Relaxed crystal structures

Co20Zn3B6 (Fm-3m), relaxed in r2SCAN:
{"group": "Fm-3m", "cell": {"a": 10.434}, "sites": [["Zn", "8c", 0.25, 0.25, 0.25], ["Zn", "4a", 0, 0, 0], ["Co", "32f", 0.3822, 0.3822, 0.3822], ["Co", "48h", 0, 0.1707, 0.1707], ["B", "24e", 0.281, 0, 0]]}
